Relaxed structures from a DFT study of the gas-phase insertion MoO2I2 + SiCl2 → MoO2(SiCl2I)I

They can include metastable forms and fragments. Learned potentials proposed many of the starting structures.

A free molecule (2 Cl, 2 I, 1 Mo, 2 O and 1 Si atoms, singlet), relaxed in ωB97X-D3(BJ):
8
pbc="F F F"
Mo -0.148 1.224 -0.506
Cl -0.185 -2.481 -0.979
Si 0.381 -1.078 0.384
Cl 2.332 -1.351 0.859
I -1.002 -1.245 2.342
I -2.667 1.408 -0.965
O 0.462 2.177 0.713
O 0.827 1.346 -1.849

An intermediate (2 Cl, 2 I, 1 Mo, 2 O and 1 Si atoms, singlet), relaxed in ωB97X-D3(BJ):
8
pbc="F F F"
Mo -0.324 1.026 -0.38
I -1.443 -0.967 1.371
I -2.558 2.308 0.22
O -0.324 0.833 -2.039
O 0.929 2.019 0.102
Cl 0.745 -2.748 -1.026
Si 0.737 -1.15 0.207
Cl 2.239 -1.323 1.544
